Relaxed point defects in CdIn4Sb4Se (R3m)

Each is one defect in a periodic cell, named by the atoms that it adds and removes. Nearby atoms may have rearranged, and its site needn't be the most stable one. Unless it was free, the lattice is the bulk crystal's, which may come from another functional.

Sn in place of one Sb atom (Cd7In28Sb27Se7Sn, charge +1), relaxed in r2SCAN:
70
Lattice="-9.1899 -7.9587 0 2.2975 -11.938 0 0 -2.6529 18.6332" pbc="T T T"
Cd -6.589 -12.059 0.096
Cd 0.219 -8.12 0.09
Se -6.754 -17.485 0.805
Se -4.299 -13.322 0.808
Se 0.044 -13.224 0.865
Se -6.777 -9.401 0.86
Se -2.209 -9.237 0.863
Se -4.652 -5.363 0.88
Se 0.989 -5.866 1.658
In -6.869 -17.356 3.435
In -4.49 -13.259 3.441
In -0.02 -13.277 3.505
In -6.775 -9.323 3.484
In -2.242 -9.305 3.493
In -4.662 -5.284 3.523
In -0.226 -5.175 3.913
Sn -6.836 -14.645 3.996
Sb 0.027 -10.651 4.44
Sb -4.511 -10.648 4.443
Sb -6.887 -6.703 4.449
Sb -2.257 -14.611 4.475
Sb -2.43 -6.7 4.52
Sb 0.05 -2.51 4.51
In -7.136 -14.434 7.066
In -4.67 -18.526 7.288
In -2.361 -14.551 7.317
In -4.646 -10.573 7.287
In -0.077 -10.585 7.282
In -2.427 -6.604 7.368
In -0.085 -2.544 7.357
Sb -4.766 -15.82 8.053
Sb -6.965 -11.882 8.214
Sb -0.085 -7.931 8.197
Sb -6.959 -19.815 8.288
Sb -2.354 -11.909 8.271
Sb -4.696 -7.946 8.288
Sb -2.354 -3.944 8.274
In -4.713 -15.839 10.948
In -6.939 -19.845 11.124
In -6.946 -11.928 11.083
In -2.345 -11.908 11.12
In -4.646 -7.94 11.129
In -0.041 -7.931 11.057
In -2.33 -3.934 11.125
Sb -2.388 -17.187 11.929
Sb -6.926 -17.201 12.039
Sb -4.642 -13.253 12.044
Sb -6.94 -9.283 12.035
Sb -0.027 -13.225 12.071
Sb -2.319 -9.262 12.059
Sb -0.034 -5.31 12.051
In -2.364 -17.184 14.771
In -6.911 -17.205 14.886
In -4.649 -13.28 14.903
In -0.017 -13.192 14.916
In -6.917 -9.265 14.873
In -2.318 -9.301 14.914
In 0.005 -5.283 14.903
Sb -2.347 -6.61 15.731
Sb -4.6 -18.554 15.804
Sb -2.295 -14.568 15.806
Sb -4.622 -10.624 15.821
Sb -0.011 -2.648 15.815
Sb -6.922 -14.608 15.948
Sb 0.014 -10.562 15.936
Cd -2.932 -6.288 18.396
Cd -4.603 -18.63 18.589
Cd -2.17 -14.478 18.58
Cd -9.05 -10.794 18.57
Cd -4.541 -10.67 18.594

Sn in place of one Sb atom (Cd16In64Sb63Se16Sn, charge -1), relaxed in r2SCAN:
160
Lattice="-18.3798 0 0 -9.1899 -15.9173 0 -9.1899 5.3058 18.6332" pbc="T T T"
Cd -22.97 -15.907 0.003
Cd -13.785 -15.913 0.002
Cd -25.266 -11.938 0.002
Cd -20.663 -11.929 0.005
Cd -16.095 -11.93 0.006
Cd -11.495 -11.941 0.002
Cd -18.377 -7.973 0.006
Cd -20.669 -3.986 0.003
Cd -16.083 -3.983 0.003
Cd 0.002 0.001 0
Se -18.38 -13.29 0.834
Se -20.695 -9.274 0.837
Se -16.059 -9.274 0.837
Se -22.969 -13.259 0.867
Se -13.791 -13.265 0.866
Se -9.19 -13.264 0.86
Se -11.483 -9.287 0.859
Se -6.896 -9.284 0.859
Se -18.375 -5.313 0.867
Se -13.777 -5.303 0.858
Se -9.188 -5.308 0.861
Se -4.594 -5.305 0.86
Se -16.079 -1.326 0.86
Se -11.486 -1.33 0.858
Se -6.89 -1.334 0.859
Se -2.296 -1.33 0.861
In -27.574 -13.265 3.502
In -13.809 -13.257 3.513
In -22.961 -13.246 3.514
In -18.387 -13.196 3.491
In -25.277 -9.285 3.501
In -20.619 -9.318 3.496
In -16.139 -9.315 3.495
In -11.489 -9.291 3.502
In -22.964 -5.302 3.504
In -18.374 -5.323 3.515
In -13.784 -5.298 3.501
In -9.189 -5.304 3.502
In -20.675 -1.325 3.502
In -16.084 -1.32 3.502
In -11.494 -1.32 3.501
In -6.887 -1.324 3.502
Sb -25.268 -14.582 4.43
Sb -20.663 -14.592 4.422
Sb -16.11 -14.595 4.42
Sb -11.498 -14.587 4.43
Sb -22.973 -10.585 4.423
Sn -18.377 -10.609 4.431
Sb -13.791 -10.592 4.421
Sb -9.191 -10.611 4.435
Sb -20.685 -6.646 4.422
Sb -16.061 -6.643 4.421
Sb -11.486 -6.632 4.432
Sb -6.889 -6.628 4.432
Sb -18.378 -2.657 4.431
Sb -4.593 -2.652 4.435
Sb -13.786 -2.649 4.435
Sb -9.192 -2.65 4.431
In -18.381 -10.608 7.207
In -27.572 -10.61 7.282
In -22.962 -10.614 7.27
In -13.802 -10.616 7.267
In -25.267 -6.631 7.28
In -20.661 -6.636 7.269
In -16.095 -6.637 7.267
In -11.493 -6.633 7.279
In -18.382 -2.652 7.278
In -22.975 -2.649 7.281
In -13.788 -2.649 7.281
In -9.193 -2.644 7.278
In -20.684 1.33 7.276
In -16.083 1.332 7.277
In -11.491 1.346 7.268
In -6.899 1.346 7.267
Sb -29.876 -11.932 8.235
Sb -25.269 -11.931 8.236
Sb -27.57 -7.953 8.237
Sb -22.968 -7.957 8.233
Sb -13.792 -7.959 8.233
Sb -25.276 -3.976 8.236
Sb -20.679 -3.982 8.236
Sb -16.085 -3.983 8.235
Sb -11.488 -3.977 8.236
Sb -22.985 0.007 8.233
Sb -18.383 0.004 8.23
Sb -13.784 0.006 8.236
Sb -9.195 0.01 8.233
Sb -20.663 -11.927 8.25
Sb -16.099 -11.927 8.252
Sb -18.378 -7.974 8.252
In -29.867 -11.937 11.081
In -25.269 -11.936 11.082
In -20.681 -11.94 11.086
In -16.075 -11.941 11.087
In -27.568 -7.958 11.084
In -22.97 -7.959 11.079
In -18.377 -7.952 11.087
In -13.786 -7.96 11.079
In -25.271 -3.978 11.083
In -20.676 -3.98 11.082
In -16.08 -3.981 11.082
In -11.486 -3.979 11.083
In -22.976 0.003 11.08
In -18.379 0 11.075
In -13.783 0.001 11.082
In -9.19 0.004 11.078
Sb -29.866 -9.283 12.042
Sb -25.268 -9.282 12.041
Sb -20.674 -9.285 12.046
Sb -16.08 -9.286 12.046
Sb -27.567 -5.305 12.043
Sb -22.974 -5.307 12.041
Sb -18.377 -5.302 12.05
Sb -13.782 -5.308 12.041
Sb -25.273 -1.324 12.04
Sb -20.676 -1.324 12.034
Sb -16.081 -1.326 12.036
Sb -11.484 -1.325 12.041
Sb -22.969 2.652 12.05
Sb -18.377 2.652 12.034
Sb -13.785 2.651 12.049
Sb -9.188 2.654 12.046
In -29.865 -9.281 14.888
In -25.273 -9.282 14.887
In -20.678 -9.284 14.89
In -16.08 -9.283 14.89
In -27.568 -5.304 14.889
In -22.977 -5.304 14.887
In -18.38 -5.304 14.894
In -13.781 -5.305 14.888
In -25.274 -1.326 14.887
In -20.677 -1.324 14.879
In -16.084 -1.325 14.881
In -11.487 -1.327 14.888
In -22.973 2.654 14.893
In -18.379 2.653 14.879
In -13.785 2.653 14.894
In -9.189 2.653 14.89
Sb -32.162 -10.608 15.846
Sb -27.569 -10.616 15.835
Sb -22.976 -10.609 15.845
Sb -18.379 -10.61 15.844
Sb -29.865 -6.63 15.844
Sb -25.271 -6.631 15.845
Sb -20.679 -6.63 15.845
Sb -16.08 -6.63 15.845
Sb -27.569 -2.651 15.845
Sb -22.971 -2.648 15.835
Sb -18.381 -2.649 15.842
Sb -13.789 -2.65 15.837
Sb -25.271 1.326 15.846
Sb -20.674 1.327 15.841
Sb -16.084 1.326 15.842
Sb -11.486 1.326 15.845
Cd -18.38 -2.653 18.631
Cd -13.787 -2.651 18.626
Cd -22.969 -2.65 18.624
Cd -20.673 1.328 18.629
Cd -16.079 1.325 18.63
Cd -18.377 5.3 18.624

Ga in place of one Cd atom (Cd15GaIn64Sb64Se16, charge +1), relaxed in r2SCAN+rVV10:
160
Lattice="-18.2812 0 0 -9.1406 -15.832 0 -9.1406 5.2773 18.5299" pbc="T T T"
Cd -20.551 -11.863 0.003
Cd -16.016 -11.87 0.002
Cd -22.849 -7.909 0.008
Cd -18.277 -7.935 0.002
Cd -13.704 -7.923 0.009
Cd -9.141 -7.93 0.009
Cd -11.43 -3.956 0.009
Cd -6.845 -3.962 0.009
Cd -9.149 -0.007 0.009
Se -9.141 -13.414 0.776
Se -11.421 -9.278 0.842
Se -6.855 -9.266 0.841
Se -13.729 -5.268 0.843
Se -9.139 -5.284 0.845
Se -4.536 -5.256 0.84
Se -11.46 -1.311 0.842
Se -6.836 -1.317 0.843
Se -16.178 -1.217 0.78
Se -2.101 -1.217 0.779
Se -22.84 -13.185 0.866
Se -18.285 -13.201 0.853
Se -13.73 -13.196 0.867
Se -20.565 -9.234 0.853
Se -15.992 -9.241 0.852
Se -18.272 -5.295 0.867
In -27.424 -13.251 3.451
In -22.842 -13.185 3.499
In -18.286 -13.193 3.481
In -13.729 -13.191 3.5
In -25.135 -9.24 3.469
In -20.566 -9.236 3.481
In -16 -9.241 3.481
In -11.43 -9.247 3.47
In -22.844 -5.277 3.467
In -18.278 -5.295 3.5
In -13.715 -5.283 3.473
In -9.142 -5.281 3.474
In -20.523 -1.295 3.455
In -16.046 -1.295 3.455
In -11.434 -1.317 3.47
In -6.859 -1.32 3.473
Sb -25.129 -14.508 4.42
Sb -20.566 -14.516 4.423
Sb -16.007 -14.519 4.423
Sb -11.438 -14.509 4.421
Sb -18.284 -10.557 4.419
Sb -13.714 -10.553 4.423
Sb -9.14 -10.592 4.357
Sb -22.852 -10.547 4.424
Sb -20.571 -6.6 4.423
Sb -15.989 -6.606 4.426
Sb -11.429 -6.606 4.404
Sb -6.85 -6.598 4.402
Sb -18.285 -2.652 4.422
Sb -13.744 -2.626 4.359
Sb -9.148 -2.639 4.405
Sb -4.544 -2.623 4.359
In -27.425 -10.575 7.205
In -25.133 -6.599 7.236
In -11.431 -6.603 7.24
In -22.839 -2.63 7.207
In -13.729 -2.635 7.206
In -9.144 -2.636 7.241
In -22.855 -10.552 7.257
In -18.285 -10.557 7.252
In -13.716 -10.554 7.256
In -20.57 -6.598 7.257
In -15.998 -6.602 7.259
In -18.284 -2.639 7.259
In -20.569 1.319 7.258
In -16 1.318 7.257
In -11.428 1.317 7.257
In -6.863 1.317 7.256
Sb -29.708 -11.872 8.196
Sb -25.144 -11.872 8.197
Sb -20.57 -11.874 8.21
Sb -16.001 -11.875 8.21
Sb -27.422 -7.933 8.169
Sb -22.853 -7.916 8.217
Sb -18.285 -7.919 8.212
Sb -13.714 -7.918 8.217
Sb -25.127 -3.952 8.17
Sb -20.574 -3.955 8.198
Sb -15.997 -3.958 8.198
Sb -11.441 -3.955 8.173
Sb -22.856 -0.004 8.196
Sb -18.285 0 8.203
Sb -13.716 -0.009 8.195
Sb -9.145 0 8.217
In -29.701 -11.873 11.028
In -25.142 -11.874 11.029
In -20.568 -11.879 11.042
In -15.992 -11.877 11.041
In -27.42 -7.921 11.005
In -18.282 -7.918 11.043
In -25.134 -3.959 11.006
In -20.572 -3.956 11.031
In -15.992 -3.958 11.031
In -11.429 -3.959 11.009
In -22.851 -0.008 11.029
In -18.282 -0.001 11.034
In -13.712 -0.009 11.028
In -22.846 -7.921 11.053
In -13.715 -7.921 11.052
In -9.141 0.003 11.052
Sb -29.701 -9.235 11.98
Sb -25.141 -9.236 11.981
Sb -20.555 -9.247 12.017
Sb -16.007 -9.244 12.014
Sb -27.421 -5.28 11.952
Sb -22.855 -5.275 11.983
Sb -18.283 -5.274 11.977
Sb -13.708 -5.276 11.983
Sb -25.135 -1.326 11.981
Sb -20.566 -1.32 11.984
Sb -15.998 -1.321 11.983
Sb -11.427 -1.325 11.983
Sb -22.845 2.634 11.975
Sb -18.281 2.637 11.984
Sb -13.717 2.633 11.976
Sb -9.139 2.651 12.014
In -29.693 -9.228 14.807
In -25.151 -9.23 14.808
In -15.971 -9.226 14.849
In -27.424 -5.279 14.786
In -22.868 -5.273 14.81
In -18.283 -5.263 14.804
In -13.7 -5.272 14.81
In -25.135 -1.338 14.808
In -20.567 -1.323 14.811
In -15.995 -1.323 14.811
In -11.425 -1.336 14.81
In -22.832 2.626 14.802
In -18.28 2.639 14.811
In -13.726 2.625 14.802
In -9.137 2.604 14.849
In -20.59 -9.225 14.853
Sb -31.975 -10.567 15.754
Sb -27.423 -10.558 15.767
Sb -22.867 -10.569 15.753
Sb -18.281 -10.561 15.842
Sb -29.703 -6.594 15.76
Sb -25.145 -6.596 15.76
Sb -20.567 -6.582 15.756
Sb -16 -6.583 15.754
Sb -27.421 -2.647 15.759
Sb -22.848 -2.64 15.767
Sb -18.281 -2.634 15.767
Sb -13.712 -2.639 15.767
Sb -25.116 1.309 15.755
Sb -20.557 1.313 15.767
Sb -16.001 1.313 15.767
Sb -11.441 1.31 15.756
Ga -18.281 -10.562 18.497
Cd -32.009 -10.504 18.517
Cd -22.861 -10.516 18.514
Cd -34.243 -6.626 18.516
Cd -20.609 -6.642 18.517
Cd -29.645 1.315 18.518
Cd -25.17 1.298 18.517

Zn in place of one In atom (Cd16In63Sb64Se16Zn, charge -1), relaxed in r2SCAN+rVV10:
160
Lattice="-18.2812 0 0 -9.1406 -15.832 0 -9.1406 5.2773 18.5299" pbc="T T T"
Cd -25.136 -11.861 0.022
Cd -20.566 -11.875 0.008
Cd -15.995 -11.876 0.008
Cd -11.424 -11.863 0.02
Cd -18.28 -7.917 0.008
Cd -13.699 -7.912 0.021
Cd -4.58 -7.911 0.02
Cd -20.578 -3.966 0.02
Cd -15.984 -3.967 0.022
Cd -18.28 -0.003 0.017
Cd -13.699 -0.008 0.023
Cd -9.143 -0.012 0.02
Cd -4.582 -0.009 0.021
Cd -9.138 -7.859 0.055
Cd -11.383 -3.984 0.056
Cd -6.906 -3.988 0.055
Se -22.85 -13.196 0.856
Se -18.28 -13.199 0.856
Se -13.71 -13.197 0.855
Se -9.138 -13.196 0.857
Se -20.567 -9.236 0.855
Se -15.991 -9.238 0.855
Se -11.418 -9.233 0.865
Se -6.859 -9.23 0.869
Se -18.28 -5.281 0.856
Se -13.703 -5.281 0.867
Se -4.578 -5.278 0.866
Se -15.992 -1.325 0.857
Se -11.422 -1.33 0.869
Se -6.86 -1.329 0.865
Se -2.286 -1.324 0.856
Se -9.141 -5.279 0.959
Zn -9.155 -5.273 3.406
In -27.422 -13.181 3.49
In -22.85 -13.193 3.489
In -18.286 -13.199 3.49
In -13.717 -13.193 3.487
In -25.143 -9.156 3.51
In -20.577 -9.23 3.489
In -15.994 -9.233 3.489
In -11.421 -9.167 3.505
In -22.921 -5.305 3.507
In -18.282 -5.28 3.488
In -13.643 -5.312 3.509
In -11.364 -1.368 3.511
In -6.92 -1.362 3.506
In -20.582 -1.327 3.489
In -15.983 -1.33 3.49
Sb -11.277 -6.512 4.348
Sb -7.014 -6.497 4.349
Sb -25.141 -14.516 4.414
Sb -20.57 -14.536 4.41
Sb -16.001 -14.532 4.41
Sb -11.427 -14.513 4.414
Sb -18.287 -10.551 4.415
Sb -22.872 -10.545 4.411
Sb -13.698 -10.543 4.41
Sb -9.14 -10.543 4.407
Sb -20.587 -6.583 4.411
Sb -15.98 -6.586 4.412
Sb -9.139 -2.821 4.351
Sb -18.285 -2.633 4.414
Sb -13.704 -2.645 4.407
Sb -4.582 -2.64 4.406
In -27.423 -10.54 7.237
In -22.852 -10.549 7.244
In -13.712 -10.547 7.244
In -25.145 -6.59 7.161
In -20.572 -6.597 7.244
In -15.992 -6.602 7.246
In -11.411 -6.591 7.157
In -9.138 -2.653 7.161
In -22.866 -2.645 7.234
In -18.283 -2.642 7.246
In -13.699 -2.648 7.235
In -20.572 1.321 7.246
In -15.994 1.32 7.246
In -11.421 1.317 7.244
In -6.862 1.318 7.244
In -18.283 -10.554 7.251
Sb -29.707 -11.869 8.2
Sb -25.143 -11.869 8.2
Sb -20.572 -11.874 8.206
Sb -15.995 -11.873 8.204
Sb -27.419 -7.899 8.187
Sb -22.872 -7.901 8.183
Sb -18.285 -7.911 8.207
Sb -13.687 -7.9 8.179
Sb -25.149 -3.967 8.189
Sb -20.575 -3.953 8.201
Sb -15.994 -3.957 8.2
Sb -11.411 -3.967 8.184
Sb -22.856 -0.004 8.2
Sb -18.284 0.002 8.202
Sb -13.711 -0.006 8.199
Sb -9.141 -0.026 8.181
In -29.708 -11.875 11.033
In -25.137 -11.874 11.033
In -20.567 -11.874 11.039
In -15.996 -11.874 11.037
In -27.421 -7.914 11.008
In -22.856 -7.913 11.016
In -18.281 -7.916 11.039
In -13.704 -7.914 11.012
In -25.138 -3.959 11.008
In -20.567 -3.958 11.033
In -15.996 -3.959 11.033
In -11.422 -3.962 11.005
In -22.851 0 11.033
In -18.282 -0.001 11.036
In -13.71 -0.001 11.032
In -9.139 -0.007 11.014
Sb -29.704 -9.232 11.981
Sb -25.14 -9.23 11.983
Sb -20.574 -9.23 11.989
Sb -15.989 -9.23 11.987
Sb -27.42 -5.277 11.974
Sb -22.857 -5.274 11.983
Sb -18.283 -5.274 11.997
Sb -13.706 -5.276 11.98
Sb -25.137 -1.323 11.981
Sb -20.568 -1.319 11.996
Sb -15.997 -1.319 11.995
Sb -11.424 -1.325 11.979
Sb -22.852 2.639 11.997
Sb -18.283 2.64 11.996
Sb -13.714 2.639 11.997
Sb -9.141 2.632 11.988
In -29.707 -9.237 14.812
In -25.14 -9.237 14.814
In -20.569 -9.234 14.823
In -15.993 -9.233 14.822
In -27.422 -5.277 14.802
In -22.851 -5.274 14.814
In -18.282 -5.268 14.831
In -13.712 -5.275 14.811
In -25.134 -1.32 14.813
In -20.56 -1.314 14.831
In -16.004 -1.314 14.829
In -11.429 -1.32 14.812
In -22.845 2.635 14.831
In -18.283 2.631 14.831
In -13.719 2.635 14.83
In -9.141 2.635 14.822
Sb -31.991 -10.553 15.776
Sb -27.425 -10.554 15.772
Sb -22.856 -10.553 15.775
Sb -18.281 -10.554 15.771
Sb -29.707 -6.595 15.762
Sb -25.138 -6.594 15.763
Sb -20.569 -6.593 15.774
Sb -15.996 -6.592 15.775
Sb -27.422 -2.639 15.762
Sb -22.851 -2.636 15.774
Sb -18.282 -2.635 15.8
Sb -13.713 -2.637 15.772
Sb -25.136 1.318 15.776
Sb -20.568 1.321 15.802
Sb -15.998 1.322 15.801
Sb -11.428 1.318 15.774

One interstitial H atom (Cd7HIn28Sb28Se7, charge +1), loosely relaxed in r2SCAN+rVV10:
71
Lattice="-9.1406 -7.916 0 2.2851 -11.874 0 0 -2.6387 18.5299" pbc="T T T"
Cd -6.876 -11.872 0.047
Cd -2.272 -11.859 0.013
Cd 2.286 -11.874 0.017
Cd -4.568 -7.902 0.016
Cd -2.295 -3.941 0.019
Cd -4.599 -15.8 0.113
Cd -0.004 -7.879 0.054
Se -6.864 -17.14 0.84
Se -4.569 -13.169 0.84
Se 0.005 -13.185 0.84
Se -6.852 -9.226 0.835
Se -2.281 -9.224 0.837
Se -4.572 -5.269 0.844
Se -0.005 -5.261 0.854
In -6.872 -17.126 3.478
In -4.584 -13.162 3.479
In -0.013 -13.17 3.474
In -6.871 -9.204 3.468
In -2.302 -9.214 3.47
In -4.587 -5.247 3.479
In -0.012 -5.249 3.491
Sb -6.856 -14.497 4.395
Sb -2.292 -14.493 4.397
Sb -4.581 -10.535 4.393
Sb -0.007 -10.541 4.395
Sb -6.863 -6.58 4.4
Sb -2.295 -6.583 4.386
Sb -0.004 -2.617 4.4
In -4.577 -18.448 7.231
In -6.85 -14.488 7.226
In -2.293 -14.491 7.229
In -4.575 -10.524 7.222
In -0.005 -10.534 7.226
In -2.296 -6.563 7.212
In 0 -2.609 7.229
Sb 0 -7.894 8.145
Sb -6.854 -19.772 8.178
Sb -4.565 -15.822 8.186
Sb -6.847 -11.859 8.165
Sb -2.285 -11.858 8.164
Sb -4.564 -7.897 8.167
Sb -2.279 -3.94 8.168
In -6.872 -19.791 11.002
In -4.545 -15.785 11.014
In -6.867 -11.851 10.987
In -2.283 -11.839 10.984
In -4.553 -7.894 10.991
In -0.021 -7.873 10.959
In -2.283 -3.946 10.99
Sb -6.855 -17.131 11.885
Sb -4.56 -13.157 11.941
Sb -0.009 -13.191 11.939
Sb -6.841 -9.216 11.926
Sb -2.269 -17.146 11.954
Sb -2.267 -9.22 11.956
Sb 0.01 -5.262 11.96
In -7.293 -16.881 14.635
In -6.852 -9.323 14.733
In -2.114 -17.104 14.764
In -4.512 -13.186 14.756
In -0.001 -13.188 14.751
In -2.316 -9.222 14.78
In 0.034 -5.213 14.791
H -5.55 -17.688 15.165
Sb -2.251 -14.509 15.766
Sb -6.808 -14.424 15.794
Sb -4.559 -10.575 15.765
Sb -0.054 -10.593 15.799
Sb -2.185 -6.61 15.774
Sb -0.005 -2.599 15.77
Sb -4.221 -18.633 15.869

One interstitial H atom (Cd16HIn64Sb64Se16, charge -1), relaxed in r2SCAN+rVV10:
161
Lattice="-18.2812 0 0 -9.1406 -15.832 0 -9.1406 5.2773 18.5299" pbc="T T T"
Cd -22.839 -15.772 0.009
Cd -18.27 -15.77 0.007
Cd -25.119 -11.899 0.004
Cd -15.984 -11.88 0.012
Cd -11.41 -11.863 0.004
Cd -20.557 -11.849 0.01
Cd -13.755 -7.96 0.007
Cd -22.835 -7.922 0.007
Cd -18.294 -7.938 0.011
Cd -20.541 -3.963 0.009
Cd -16.046 -4.003 0.013
Cd -18.258 -0.014 0.006
Cd -4.569 -0.016 0.003
Cd -11.383 -3.981 0.315
Se -8.831 -5.459 0.656
Se -13.697 -13.202 0.843
Se -9.133 -13.207 0.845
Se -11.408 -9.243 0.834
Se -13.855 -5.377 0.831
Se -15.981 -1.334 0.837
Se -6.844 -1.324 0.837
Se -11.413 -1.151 0.837
Se -22.845 -13.16 0.867
Se -18.272 -13.152 0.867
Se -16.024 -9.268 0.868
Se -6.772 -9.314 0.892
Se -20.565 -9.236 0.891
Se -18.316 -5.306 0.868
Se -4.474 -5.304 0.89
Se -2.273 -1.322 0.85
H -11.168 -4.123 2.202
In -9.614 -5.021 3.113
In -13.754 -5.338 3.448
In -27.417 -13.206 3.477
In -18.296 -13.195 3.496
In -13.731 -13.197 3.475
In -22.889 -13.145 3.496
In -11.406 -9.286 3.462
In -20.569 -9.237 3.525
In -15.999 -9.228 3.498
In -25.144 -9.099 3.527
In -22.987 -5.332 3.526
In -18.359 -5.282 3.497
In -20.545 -1.324 3.482
In -15.948 -1.35 3.466
In -11.388 -1.264 3.455
In -6.808 -1.326 3.466
Sb -7.163 -6.424 4.283
Sb -25.137 -14.541 4.41
Sb -20.601 -14.473 4.422
Sb -16.005 -14.524 4.418
Sb -11.435 -14.512 4.412
Sb -18.274 -10.563 4.429
Sb -13.71 -10.564 4.415
Sb -9.104 -10.564 4.405
Sb -22.889 -10.511 4.433
Sb -11.48 -6.659 4.411
Sb -20.643 -6.592 4.435
Sb -16.059 -6.592 4.42
Sb -13.652 -2.676 4.352
Sb -4.542 -2.668 4.411
Sb -18.254 -2.639 4.412
Sb -9.114 -2.591 4.413
In -25.162 -6.589 7.092
In -27.438 -10.55 7.238
In -16.009 -6.598 7.245
In -11.418 -6.607 7.24
In -9.128 -2.655 7.242
In -22.865 -2.636 7.244
In -18.287 -2.64 7.247
In -13.709 -2.648 7.177
In -20.574 1.32 7.247
In -16 1.323 7.246
In -11.438 1.325 7.247
In -18.277 -10.564 7.255
In -13.72 -10.56 7.25
In -22.868 -10.543 7.261
In -20.586 -6.59 7.261
In -6.864 1.317 7.252
Sb -29.713 -11.877 8.214
Sb -25.153 -11.875 8.214
Sb -20.574 -11.868 8.192
Sb -15.994 -11.884 8.23
Sb -27.401 -7.91 8.189
Sb -22.898 -7.891 8.168
Sb -18.295 -7.922 8.189
Sb -13.715 -7.916 8.195
Sb -25.132 -3.993 8.192
Sb -15.986 -3.955 8.182
Sb -11.431 -3.96 8.18
Sb -20.574 -3.947 8.218
Sb -22.856 -0.002 8.214
Sb -18.286 0 8.208
Sb -13.715 -0.022 8.178
Sb -9.152 -0.01 8.192
In -20.557 -11.86 11.014
In -27.421 -7.922 11.023
In -22.868 -7.907 10.999
In -18.292 -7.934 11.012
In -13.71 -7.923 11.028
In -25.133 -3.961 11.025
In -15.976 -3.955 11.014
In -11.418 -3.964 11.014
In -18.285 -0.002 11.044
In -13.709 -0.023 11.011
In -9.139 -0.005 11.024
In -29.699 -11.887 11.051
In -25.155 -11.891 11.053
In -15.968 -11.891 11.07
In -20.56 -3.932 11.056
In -22.845 -0.004 11.05
Sb -18.265 -5.291 11.94
Sb -13.695 2.628 11.938
Sb -29.703 -9.241 11.988
Sb -25.132 -9.242 11.977
Sb -20.582 -9.229 11.975
Sb -16 -9.239 11.977
Sb -27.415 -5.285 11.98
Sb -22.843 -5.28 11.977
Sb -13.698 -5.284 11.981
Sb -25.137 -1.326 11.988
Sb -20.562 -1.304 12.047
Sb -15.992 -1.326 11.987
Sb -11.42 -1.33 11.98
Sb -22.826 2.62 12.048
Sb -18.288 2.621 12.045
Sb -9.139 2.636 11.972
In -29.696 -9.248 14.825
In -25.115 -9.242 14.805
In -20.56 -9.24 14.809
In -15.989 -9.245 14.804
In -27.408 -5.287 14.815
In -22.838 -5.292 14.804
In -18.27 -5.305 14.763
In -13.704 -5.287 14.816
In -25.121 -1.324 14.825
In -15.993 -1.325 14.824
In -11.413 -1.322 14.816
In -13.688 2.636 14.762
In -9.135 2.633 14.8
In -20.552 -1.281 14.899
In -22.8 2.603 14.897
In -18.31 2.608 14.896
Sb -18.268 -2.685 15.739
Sb -15.957 1.324 15.739
Sb -31.988 -10.56 15.766
Sb -27.398 -10.555 15.764
Sb -22.835 -10.572 15.754
Sb -18.273 -10.564 15.756
Sb -29.694 -6.605 15.766
Sb -25.121 -6.608 15.764
Sb -20.549 -6.606 15.756
Sb -15.99 -6.611 15.757
Sb -22.839 -2.661 15.763
Sb -27.409 -2.649 15.766
Sb -13.698 -2.646 15.761
Sb -25.138 1.316 15.767
Sb -11.417 1.318 15.759
Sb -20.553 1.31 16.007
Cd -18.15 -2.785 18.507
Cd -15.814 1.29 18.506
